Relaxed structures: R-3m Sb(0001) on Fd-3m C(111)

1 cell of Sb(0001) on 3 of C(111), with [11-20] along [1-21]; the film is strained by +0.7% and +0.7% in the plane and −0.9% along its normal. The learned potential PET-MAD placed the film on the substrate, for up to three pairs of terminations. DFT then relaxed up to 6 Å on each side of the interface, with the rest of the substrate held and the rest of the film rigid, and the same atoms of each slab alone.

The interface (C42H3Sb8), relaxed in r2SCAN+rVV10:
53
Lattice="0 4.3586 0 -3.7747 -2.1793 0 0 0 43.2" pbc="T T F"
H -3.773 0.726 7.308
H -1.257 0.726 7.308
H -2.515 2.905 7.308
C -3.774 0.726 8.408
C -1.258 0.726 8.408
C -2.516 2.905 8.408
C -3.774 -0.727 8.892
C -2.516 1.452 8.892
C -1.258 3.632 8.892
C -2.516 1.452 10.434
C 0 1.452 10.434
C -1.258 3.632 10.434
C -2.516 0 10.946
C -3.774 2.179 10.946
C -1.258 2.179 10.946
C -2.516 0 12.484
C 0 0 12.484
C -1.258 2.179 12.484
C -2.516 -1.453 12.998
C -1.258 0.726 12.998
C 0 2.906 12.998
C -2.516 -1.453 14.539
C -1.258 0.726 14.539
C 0 2.906 14.539
C -1.258 -0.726 15.052
C -2.516 1.453 15.052
C 0 1.453 15.052
C -1.258 -0.726 16.593
C -2.516 1.453 16.593
C 0 1.453 16.593
C -2.516 0 17.107
C 0 0 17.107
C -1.258 2.179 17.107
C -2.517 0.005 18.653
C -0.004 -0.003 18.653
C -1.254 2.177 18.653
C -2.517 -1.453 19.123
C -1.259 0.727 19.175
C -0.001 2.905 19.173
C -2.517 -1.453 20.63
C -1.258 0.726 20.806
C -0.001 2.906 20.792
C -3.737 -0.743 21.201
C -2.521 1.493 21.199
C -1.291 3.608 21.202
Sb -2.506 2.907 23.081
Sb -1.241 0.727 24.925
Sb -3.74 0.762 26.838
Sb -2.481 -1.413 28.452
Sb -1.223 0.766 30.693
Sb -3.734 0.767 32.169
Sb -2.478 -1.408 34.467
Sb -1.221 0.771 35.952

The strained slab of R-3m Sb(0001) alone (Sb8), relaxed in r2SCAN+rVV10:
8
Lattice="0 4.3586 0 -3.7747 -2.1793 0 0 0 25.92" pbc="T T F"
Sb -2.532 2.896 6.547
Sb -1.268 0.725 8.059
Sb -0.009 2.908 10.346
Sb -2.517 -1.438 11.85
Sb -1.259 0.742 14.091
Sb -3.77 0.743 15.566
Sb -2.514 -1.432 17.865
Sb -1.257 0.746 19.35
